Relaxed structures: amorphous Co40Fe29B26Ta5

A learned potential made each cell by melting and quenching, and DFT then relaxed it at 0 K.

A cell of the glass, with its volume free (B26Co41Fe29Ta5), relaxed in r2SCAN:
101
Lattice="10.0438 0 0 0 10.0438 0 0 0 10.0438" pbc="T T T"
Fe 4.448 4.372 0.141
Co 7.098 7.983 0.059
Fe 0.105 0.863 0.205
Co 1.853 7.668 0.323
B 3.409 9.465 0.266
B 1.683 2.278 0.539
Fe 4.69 7.808 0.509
Ta 4.017 2.05 0.768
Fe 2.01 4.364 0.909
Co 9.462 7.523 0.851
B 8.37 1.885 1.023
B 6.391 9.52 1.158
Co 2.14 0.481 1.293
Fe 6.003 5.641 1.378
Co 6.431 1.483 1.461
Co 8.406 9.764 1.494
Fe 0.086 2.815 1.72
B 5.649 3.443 1.694
B 7.759 6.786 1.698
Co 7.647 3.679 1.793
Co 3.393 6.214 1.782
Co 4.587 9.843 1.942
Ta 9.465 5.188 2.134
Co 2.712 8.524 2.364
B 9.979 8.813 2.398
Co 1.09 6.96 2.516
Co 6.396 7.975 2.492
Fe 2.204 2.459 2.712
Co 4.042 4.139 2.675
B 4.485 7.976 2.944
Co 0.417 0.656 2.978
Fe 8.345 1.777 3.128
B 5.017 6.257 3.146
B 2.627 0.351 3.203
Co 1.717 4.867 3.342
Co 8.839 7.439 3.372
Fe 6.397 0.158 3.53
Co 4.361 1.713 3.54
Co 7.015 5.709 3.568
Co 6.205 3.192 3.664
B 8.152 3.856 3.873
Fe 0.125 3.099 4.098
Fe 3.102 6.93 4.131
Fe 1.119 8.743 4.135
B 7.215 8.098 4.295
Fe 8.694 9.611 4.38
Co 3.982 9.466 4.505
Fe 4.709 4.937 4.807
Fe 9.28 5.363 4.777
Co 5.43 7.408 4.786
B 9.793 1.246 4.918
Co 2.798 3.286 4.877
Co 1.885 1.005 4.95
B 2.708 5.223 5.241
B 5.443 0.87 5.313
Fe 7.552 1.985 5.328
B 3.736 1.348 5.445
B 1.058 4.451 5.383
Co 1.174 6.524 5.43
Co 7.089 4.431 5.643
Fe 6.656 9.349 5.843
Fe 5.096 2.81 5.881
Co 7.632 6.925 5.943
B 0.6 10.016 6.019
B 5.784 6.008 6.21
Fe 9.621 8.1 6.165
Co 2.281 8.687 6.175
Fe 0.47 2.645 6.45
Co 3.6 6.649 6.5
Fe 8.85 0.623 6.721
Co 4.336 0.212 7.046
B 2.174 0.462 7.018
Co 2.84 2.382 7.007
B 6.482 3.299 7.246
Fe 2.082 4.698 7.202
Fe 9.612 5.133 7.244
Fe 6.495 1.192 7.414
Co 8.413 3.014 7.571
Fe 4.809 4.65 7.553
Co 7.173 5.352 7.799
Fe 1.251 7.113 7.751
Ta 5.566 7.665 7.825
Co 7.675 9.033 7.915
Co 0.436 9.585 8.155
B 9.758 1.636 8.307
Co 4.703 2.332 8.384
Co 8.972 7.225 8.404
Fe 3.175 8.682 8.385
Co 1.131 3.085 8.781
B 3.104 3.58 8.852
Co 2.59 1.047 8.983
Ta 3.246 6.092 9.097
Fe 7.989 0.88 9.25
B 5.793 5.841 9.318
Co 5.306 0.006 9.409
Co 0.507 5.617 9.525
Ta 6.621 3.395 9.577
B 8.874 8.997 9.638
Fe 9.197 3.537 9.725
B 1.704 9.483 9.686
Co 7.996 5.627 10.007

A cell of the glass, with its volume free (B26Co39Fe29Ta5), relaxed in r2SCAN:
99
Lattice="9.9836 0 0 0 9.9836 0 0 0 9.9836" pbc="T T T"
B 9.707 1.666 0.097
Co 5.526 1.61 0.269
B 4.686 8.083 0.255
Co 8.753 9.841 0.272
B 6.852 0.171 0.39
B 8.789 7.833 0.392
Co 3.601 9.906 0.565
Fe 8.8 4.084 0.698
Co 3.775 5.662 0.782
Co 3.73 3.144 0.912
Co 1.25 2.557 1.08
Co 5.947 6.803 1.375
B 0.157 0.728 1.476
B 0.5 4.828 1.502
B 2.231 8.789 1.651
B 7.289 5.167 1.799
Fe 0.255 8.511 1.805
Co 9.097 6.327 1.903
Co 1.659 6.486 1.858
Co 6.58 3.1 2.014
Fe 5.586 9.37 1.978
Fe 7.777 8.44 2.105
Fe 7.337 0.928 2.217
Co 3.83 7.695 2.193
Co 9.147 2.394 2.286
Fe 2.34 4.349 2.411
Co 1.873 0.662 2.541
Fe 4.582 1.611 2.585
B 3.533 9.671 2.595
B 2.747 2.427 2.727
Ta 5.078 5.003 2.908
B 5.598 7.597 3.285
Fe 7.29 6.44 3.541
B 0.673 6.896 3.507
Co 0.175 4.9 3.571
Ta 9.484 0.16 3.668
B 6.014 0.856 3.844
Co 7.822 4.106 3.755
Co 1.908 8.491 3.808
Co 1.219 2.562 4.018
Fe 2.618 6.037 4.102
B 3.933 7.458 4.121
B 9.297 2.748 4.205
Fe 9.091 7.752 4.283
Fe 4.594 9.315 4.344
Fe 6.951 8.977 4.372
Co 3.32 3.634 4.468
Co 7.722 1.633 4.611
Fe 5.672 2.901 4.578
B 1.541 0.453 4.704
Co 3.295 1.286 4.77
B 6.423 4.974 4.956
B 1.564 4.517 5.178
Co 5.4 6.767 5.226
B 4.729 4.739 5.263
Co 0.742 6.411 5.589
Co 8.156 5.826 5.741
Co 9.632 3.894 5.792
Fe 0.078 1.459 5.91
B 7.392 3.81 5.939
Fe 5.851 0.962 6.005
Fe 3.116 7.987 5.985
Fe 0.605 8.994 6.038
Co 8.209 9.576 6.248
B 8.977 7.616 6.328
B 3.988 9.933 6.3
Co 1.867 2.978 6.435
Fe 3.201 5.474 6.409
Fe 4.107 2.916 6.749
Co 8.091 2.101 6.892
Fe 5.658 8.763 6.926
Co 5.814 5.01 6.984
Fe 2.144 0.61 7.051
B 4.609 6.912 7.073
B 9.51 6.404 7.443
Fe 7.168 7.037 7.495
Fe 1.116 4.962 7.643
Fe 6.188 2.76 7.832
Fe 1.527 7.423 7.762
Co 9.442 0.599 8.066
Fe 4.447 0.894 8.123
Ta 8.328 4.469 8.066
Co 3.688 8.651 8.233
Co 6.984 0.315 8.288
Fe 0.329 2.727 8.383
Co 9.064 8.249 8.366
Co 3.672 4.591 8.549
Co 2.547 2.243 8.921
Fe 5.123 6.567 8.941
B 4.475 2.776 8.96
B 5.316 9.636 9.518
Ta 1.354 9.852 9.532
Co 7.853 2.17 9.596
Fe 0.254 6.428 9.647
Co 6.806 8.297 9.669
Co 7.744 6.158 9.829
Co 1.753 4.573 9.92
Ta 5.971 4.339 9.975
Co 2.566 7.57 9.979

A cell of the glass, with its volume free (B26Co41Fe29Ta5), relaxed in r2SCAN:
101
Lattice="10.0246 0 0 0 10.0246 0 0 0 10.0246" pbc="T T T"
Fe 6.59 1.793 0.047
B 3.062 2.699 0.229
Co 8.336 8.634 0.245
Co 9.796 4.394 0.496
B 8.526 0.609 0.632
Co 7.208 4.017 0.665
Ta 5.689 8.019 0.692
Co 3.099 8.482 0.81
Co 4.674 0.583 0.867
Co 4.786 3.633 0.931
Fe 4.016 6.074 0.89
Co 9.798 6.855 0.94
Fe 2.141 4.369 0.981
Fe 0.599 1.696 1.098
B 6.133 5.75 1.367
B 1.146 8.143 1.482
B 1.705 9.959 1.624
Co 8.412 2.258 1.953
Co 7.042 9.865 1.995
Co 2.982 2.333 2.126
Co 2.027 6.482 2.142
Co 9.693 9.493 2.121
B 0.491 5.341 2.172
Co 7.747 7.328 2.321
Co 0.771 3.437 2.619
B 3.751 7.35 2.588
B 3.219 0.468 2.716
Ta 5.619 1.923 2.691
Co 8.711 4.726 2.738
Fe 6.425 4.527 3.014
Fe 2.115 8.693 3.122
Fe 4.685 9.163 3.075
Ta 3.833 4.661 3.179
Fe 5.572 6.799 3.21
Co 9.99 7.108 3.311
Fe 1.259 1.147 3.469
B 7.585 2.799 3.716
B 6.651 8.53 3.739
Fe 8.472 0.793 3.857
B 2.154 3.092 4.01
B 0.387 9.382 4.016
Co 3.711 1.8 4.423
Fe 9.726 2.822 4.547
Co 7.82 6.129 4.524
Co 8.624 8.579 4.491
Ta 1.035 5.204 4.627
Co 3.125 6.852 4.601
Co 6.167 0.277 4.747
B 7.823 4.123 4.708
Fe 5.643 3.105 5.005
Fe 2.536 9.768 5.053
Co 1.031 7.997 5.326
Fe 5.39 5.778 5.442
Co 4.798 8.313 5.362
Fe 3.301 4.235 5.515
Fe 0.127 0.379 5.785
Fe 7.766 2.286 5.859
Co 6.948 7.862 5.895
Fe 1.812 2.266 5.96
B 6.964 4.267 6.222
Fe 9.378 6.67 6.192
B 4.073 2.428 6.398
Fe 9.084 4.429 6.442
Fe 7.75 0.034 6.521
Co 4.054 0.425 6.487
B 9.186 8.662 6.477
B 1.715 6.576 6.623
B 5.763 9.435 6.929
Co 3.02 8.159 7.01
Co 5.919 1.52 7.215
Fe 5.153 4.002 7.222
Fe 9.769 2.225 7.26
Co 1.416 4.727 7.254
Co 3.706 5.961 7.26
B 2.961 3.455 7.401
Fe 7.224 5.871 7.424
Fe 1.883 0.359 7.65
Co 0.657 8.151 7.703
Co 5.523 7.617 7.807
B 7.827 1.519 7.996
Co 7.305 3.413 8.061
Co 8.124 7.899 8.088
Fe 9.246 9.991 8.321
B 9.931 4.027 8.429
Co 9.591 6.047 8.501
Fe 4.121 2.047 8.632
Co 4.358 9.579 8.707
Co 1.552 2.872 8.886
B 2.478 8.723 8.884
Fe 6.747 9.792 8.931
B 0.636 1.178 9.09
Co 3.459 4.416 9.054
B 8.346 4.624 9.101
B 3.947 7.493 9.082
B 5.631 3.44 9.152
Fe 5.556 5.6 9.197
Ta 1.843 6.486 9.359
Co 8.966 2.296 9.522
Co 0.777 9.182 9.899
Co 2.529 0.782 9.996
Co 7.676 6.337 10.012
